Relaxed structures: amorphous Si73Al27 oxynitride with 72% N

A learned potential made each cell by melting and quenching, and DFT then relaxed it at 0 K.

A cell of the glass, with its volume free (Al12N42O17Si31), relaxed in r2SCAN+rVV10:
102
Lattice="10.472 0 0 0 10.472 0 0 0 10.472" pbc="T T T"
Si 8.234 9.594 0.074
Al 9.038 6.738 0.277
N 0.474 6.953 0.346
N 10.334 2.661 0.51
Si 0.214 8.738 0.527
N 1.884 9.199 0.596
N 6.607 3.151 0.713
O 5.625 7.392 0.754
Si 9.853 0.999 0.896
N 8.208 0.616 1.023
N 3.943 4.628 1.149
Al 2.597 3.468 1.286
O 1.199 4.664 1.402
O 9.135 5.042 1.388
N 9.12 8.466 1.414
Si 7.592 4.261 1.504
Si 1.34 6.285 1.692
Al 7.153 1.786 1.815
Si 10.055 3.717 1.858
O 2.772 7.085 1.856
Si 2.664 8.774 2.025
Si 5.594 8.154 2.168
N 0.311 0.676 2.291
N 6.811 5.437 2.333
N 4.264 9.28 2.292
O 8.39 3.06 2.41
Al 4.978 5.309 2.437
N 2.8 2.198 2.515
N 6.753 9.294 2.657
O 5.685 1.382 2.964
Si 1.286 1.839 3.092
O 0.804 6.381 3.246
Al 8.453 8.781 3.216
Si 5.427 10.205 3.235
N 0.315 3.259 3.322
N 1.541 8.941 3.385
Al 4.253 2.486 3.53
N 5.475 7.04 3.562
Si 7.077 6.2 3.831
Si 0.392 10.214 3.765
N 4.664 4.267 4.002
N 8.393 7.172 4.215
Si 1.512 7.483 4.292
N 9.346 9.904 4.44
O 1.335 0.941 4.499
N 3.103 6.997 4.706
Si 0.557 4.085 4.773
Si 4.556 7.94 4.825
N 5.031 9.667 4.786
O 3.841 1.807 5.122
N 2.17 4.345 5.125
O 7.029 5.118 5.066
O 9.832 5.068 5.138
Si 3.493 5.324 5.085
Si 5.688 4.304 5.481
Si 9.451 6.62 5.464
N 0.467 7.514 5.612
Al 2.357 2.641 5.949
O 0.561 2.846 5.926
Si 8.803 10.208 6.127
N 6.005 2.792 6.225
N 4.614 5.282 6.334
Si 5.828 9.449 6.344
O 5.035 7.961 6.389
N 8.484 1.381 6.525
Si 4.668 1.728 6.608
N 7.488 9.153 6.583
Al 9.758 2.577 7.009
N 10.145 9.769 7.148
Si 7.409 2.543 7.199
N 9.208 6.764 7.248
Si 0.266 8.183 7.196
N 5.256 0.264 7.335
N 3.31 2.33 7.436
N 8.524 3.856 7.406
Al 7.724 7.816 7.95
Al 4.857 5.856 8.069
Si 9.158 5.18 8.251
Al 0.37 0.269 8.548
O 0.182 2.091 8.465
N 6.144 7.087 8.536
N 1.407 8.115 8.464
O 6.948 2.122 8.708
N 0.334 4.825 8.785
N 2.157 0.351 8.911
Si 3.098 1.78 9.032
N 5.141 4.223 9.048
Si 5.27 0.028 9.114
N 3.231 6.003 9.111
Al 1.47 6.356 9.162
N 4.215 9.1 9.411
Si 2.521 9.235 9.399
Si 0.664 3.316 9.537
O 8.586 8.145 9.547
O 8.35 5.589 9.595
Si 5.853 2.857 9.688
Si 5.609 8.119 9.716
N 4.667 1.513 9.763
N 6.602 9.617 9.817
N 2.394 3.168 9.899
Si 3.78 4.663 9.933
N 10.02 10.175 10.134

A cell of the glass, with its volume free (Al11N43O16Si32), relaxed in r2SCAN+rVV10:
102
Lattice="10.463 0 0 0 10.463 0 0 0 10.463" pbc="T T T"
Si 9.275 0.114 0.123
N 3.072 0.821 0.094
N 5.877 6.2 0.08
N 6.231 0.975 0.223
Al 6.158 2.813 0.227
Si 9.13 3.233 0.177
Si 7.502 5.665 0.221
Si 5.261 7.717 0.688
Si 1.725 0.131 0.867
N 9.168 1.657 0.885
Al 8.956 7.609 0.91
N 8.162 9.331 0.95
N 9.909 4.325 1.226
Al 1.243 4.362 1.295
O 3.958 5.029 1.309
Si 1.618 7.587 1.274
N 3.665 7.617 1.525
O 1.958 9.172 1.676
Si 5.655 0.999 1.865
N 7.968 6.219 1.944
O 10.438 7.915 1.921
O 1.07 0.999 2.025
N 5.512 2.704 1.961
O 2.283 3.173 1.985
N 1.679 5.983 2.192
O 4.403 10.396 2.158
N 5.901 8.112 2.331
Si 3.421 6.104 2.37
Si 8.894 4.841 2.532
Al 7.504 9.199 2.741
Si 4.292 8.904 2.764
N 6.804 0.349 2.934
Al 9.11 2.07 2.865
N 7.968 3.495 2.924
Si 1.664 2.132 3.046
Si 6.322 3.457 3.29
Al 6.635 6.654 3.396
Si 0.15 8.671 3.503
N 0.231 2.656 3.753
N 9.01 9.082 3.846
N 5.964 5.043 3.92
N 9.784 5.259 3.91
Si 0.871 5.919 3.862
N 3.701 6.433 4.006
N 2.878 1.422 4.064
O 3.744 3.794 4.216
N 1.145 7.527 4.227
N 3.414 9.099 4.27
N 0.747 10.092 4.321
Si 6.81 0.838 4.529
N 5.875 2.274 4.529
N 8.543 1.266 4.586
Si 4.171 2.336 4.703
O 6.753 7.814 4.712
Si 4.504 5.116 4.824
Si 2.365 10.43 4.783
Si 10.434 3.88 4.921
Si 2.749 7.641 4.9
Si 9.594 10.342 4.904
N 1.418 4.865 5.105
N 6.343 10.317 5.853
Si 6.612 8.602 6.149
Si 8.781 1.796 6.288
O 4.204 2.08 6.34
N 9.699 3.267 6.335
O 2.388 0.202 6.405
Si 2.293 5.488 6.436
N 4.052 5.139 6.454
N 2.594 7.223 6.513
N 9.521 0.243 6.592
O 5.436 7.899 7.022
Al 5.865 1.222 7.092
N 8.026 8.362 7.122
N 7.436 2.223 7.266
Si 3.127 1.297 7.367
Al 4.213 6.773 7.406
O 7.834 5.343 7.48
Al 8.401 3.765 7.664
Si 9.047 9.554 7.745
N 1.296 5.163 7.814
Al 8.229 6.853 8.087
O 10.442 8.673 8.103
N 4.474 0.674 8.251
N 2.135 2.345 8.267
Si 1.03 3.606 8.549
O 9.854 3.335 9.043
O 2.699 9.182 9.034
N 3.657 6.153 9.13
N 8.306 10.278 9.139
Si 1.11 8.807 9.247
Si 1.99 5.834 9.265
Si 3.982 10.164 9.541
O 4.681 3.568 9.847
N 8.539 6.732 9.858
Al 3.057 2.61 9.953
N 1.828 4.221 10.038
N 1.258 7.234 10.082
N 5.362 9.062 10.068
Si 4.523 5.208 10.221
Si 6.905 9.971 10.182
N 7.572 3.955 10.31
N 0.443 10.06 10.279

A cell of the glass, with its volume free (Al12N42O17Si31), relaxed in r2SCAN+rVV10:
102
Lattice="10.315 0 0 0 10.315 0 0 0 10.315" pbc="T T T"
Si 4.824 4.666 0.216
Al 2.232 3.627 0.266
N 5.832 8.856 0.276
Si 7.095 10.054 0.265
N 6.481 1.298 0.382
N 1.477 6.913 0.463
Si 0.333 8.138 0.548
Si 0.382 1.077 0.618
N 1.901 1.838 0.568
N 4.186 3.099 0.596
N 3.985 0.51 0.67
N 3.849 5.928 0.714
Si 7.698 5.487 0.956
N 1.079 9.724 1.012
O 6.272 4.503 1.138
Si 4.333 9.203 1.06
Si 9.992 3.593 1.189
Al 6.107 2.589 1.555
N 1.134 4.423 1.622
O 7.42 6.941 1.606
Si 3.359 1.74 1.68
N 8.154 9.735 1.675
N 9.742 1.811 1.829
N 8.774 4.554 1.87
Si 0.965 6.138 1.951
N 9.95 7.408 1.952
Si 8.4 8.038 2.301
N 3.479 8.844 2.502
Si 8.47 0.927 2.579
Al 3.697 6.063 2.587
Si 1.951 9.724 2.671
O 4.787 2.23 2.781
O 7.437 2.28 2.772
N 2.528 0.982 3.042
N 5.179 7.006 3.157
N 2.006 6.466 3.289
Al 8.226 3.825 3.411
Si 4.521 8.391 3.849
O 8.026 8.165 3.889
O 5.719 9.551 3.877
N 4.309 4.728 3.982
N 1.108 9.134 4.052
N 7.009 4.819 4.206
Si 5.672 5.855 4.248
N 8.386 0.428 4.322
Si 4.766 2.999 4.256
Si 1.912 7.663 4.548
Si 7.213 9.425 4.56
Si 2.494 1.296 4.735
N 3.227 2.786 4.934
O 9.022 3.073 4.903
O 6.011 2.41 5.084
N 0.872 1.406 5.217
Si 2.88 4.402 5.247
N 3.524 7.891 5.207
Al 10.214 10.125 5.184
Al 7.657 1.927 5.405
O 9.125 5.861 5.372
N 1.108 4.393 5.537
Si 0.227 2.894 5.702
Si 7.584 5.451 5.68
N 6.271 6.585 5.729
O 3.453 0.455 5.808
O 1.089 7.098 5.84
Si 0.225 5.784 6.195
N 6.898 9.319 6.204
N 3.717 5.033 6.564
Al 3.757 6.871 6.818
Si 6.673 7.787 6.825
O 7.441 4.58 7.039
N 9.989 9.952 7.041
O 7.776 1.592 7.101
Si 3.691 0.905 7.386
N 0.04 2.587 7.396
O 8.055 7.311 7.523
Al 6.771 0.237 7.567
Si 0.632 0.921 7.757
N 10.167 5.646 7.838
N 4.32 2.402 7.924
O 5.326 7.722 7.861
Si 3.835 4.059 7.995
N 4.998 0.045 8.246
N 2.22 0.519 8.186
O 2.862 6.882 8.299
Al 0.638 4.106 8.493
Si 6.944 4.536 8.601
Si 9.285 9.557 8.59
Al 8.887 2.34 8.699
Si 9.045 6.636 8.663
N 2.396 4.211 8.9
N 5.251 4.761 8.886
N 7.653 9.794 8.961
O 7.359 3.087 9.105
Si 4.982 8.84 9.067
N 10.015 0.711 9.334
N 9.734 8.096 9.41
Al 4.971 1.637 9.603
N 7.897 5.684 9.578
N 10.002 3.353 9.866
Si 2.903 6.914 9.904
N 3.466 8.6 9.942
Al 2.479 0.053 9.953

A cell of the glass, with its volume free (Al11N43O16Si32), relaxed in r2SCAN+rVV10:
102
Lattice="10.4979 0 0 0 10.4979 0 0 0 10.4979" pbc="T T T"
N 6.721 5.371 0.01
O 3.111 8.076 0.102
N 6.999 0.054 0.359
N 5.743 2.498 0.367
Si 2.59 9.766 0.61
Si 5.458 0.809 0.716
N 1.096 3.076 1.054
Si 2.791 3.392 1.064
N 3.417 4.93 1.193
Al 8.565 0.825 1.314
Al 3.332 6.734 1.314
N 9.62 4.905 1.646
Si 6.575 5.767 1.66
N 10.377 7.585 1.739
N 8.003 2.465 2.05
Si 6.325 2.636 1.999
O 5.121 6.546 2.006
N 1.961 9.53 2.104
O 3.551 2.538 2.229
N 7.723 6.815 2.342
N 5.651 1.055 2.398
Si 0.193 3.771 2.381
N 6.019 4.295 2.453
Si 9.423 6.408 2.522
Si 4.456 4.995 2.603
Si 0.306 9.083 2.574
N 9.427 10.209 2.607
N 2.823 6.757 3.046
N 10.165 2.506 3.465
Al 2.641 8.499 3.542
Si 8.512 2.625 3.671
N 1.093 4.43 3.717
Si 3.637 2.648 3.897
Si 7.564 7.567 3.907
Al 5.539 10.457 3.882
N 3.764 4.386 4.042
Si 2.388 5.495 4.077
N 0.876 8.585 4.149
N 7.17 9.213 4.066
Si 8.53 10.3 4.112
N 3.896 9.597 4.205
N 2.205 1.898 4.359
N 9.239 6.66 4.413
N 7.71 1.306 4.529
Si 0.848 2.885 4.664
O 6.502 6.624 4.735
Si 3.017 0.408 4.88
N 4.54 1.428 4.905
N 8.179 3.735 4.966
N 9.608 10.178 5.446
N 2.003 6.19 5.61
Si 0.629 9.395 5.598
Al 8.558 5.308 5.748
Si 0.304 6.717 5.742
Si 7.609 2.408 5.899
N 1.877 10.449 6.092
Si 5.848 6.631 6.214
N 0.656 2.833 6.377
N 4.609 5.503 6.423
N 6.15 2.917 6.589
O 0.347 8.099 6.61
Al 4.995 1.525 6.699
N 10.14 5.438 6.697
O 5.577 8.129 6.686
Si 8.962 0.066 6.942
Si 2.997 5.778 6.954
Al 1.599 1.417 7.186
N 8.432 1.647 7.201
Si 5.731 4.414 7.179
N 7.033 5.702 7.203
O 7.776 9.503 7.247
Si 0.538 4.177 7.466
Si 6.273 9.139 7.74
N 5.36 0.053 7.846
N 3.466 1.748 7.79
N 2.304 4.439 7.833
O 10.226 10.367 7.982
O 3.225 6.966 8.052
O 2.875 9.461 8.451
Si 3.417 3.329 8.59
Si 3.9 0.226 8.705
N 4.993 4.069 8.685
Al 8.833 2.384 8.769
O 1.23 1.664 8.906
Al 7.288 6.469 9.022
Si 2.452 7.983 8.991
N 10.213 3.746 9.065
N 6.614 8.195 9.178
O 0.994 7.464 9.327
O 7.711 3.545 9.384
Si 10.275 10.376 9.617
O 8.965 6.372 9.672
Si 6.135 3.814 9.926
Si 0.497 2.52 10.053
O 3.104 2.868 10.083
N 9.212 9.137 10.095
Si 7.564 9.229 10.099
O 1.218 10.023 10.25
N 9.61 1.376 10.251
Al 8.962 4.719 10.332
Al 10.119 7.557 10.379
N 3.989 0.156 10.48
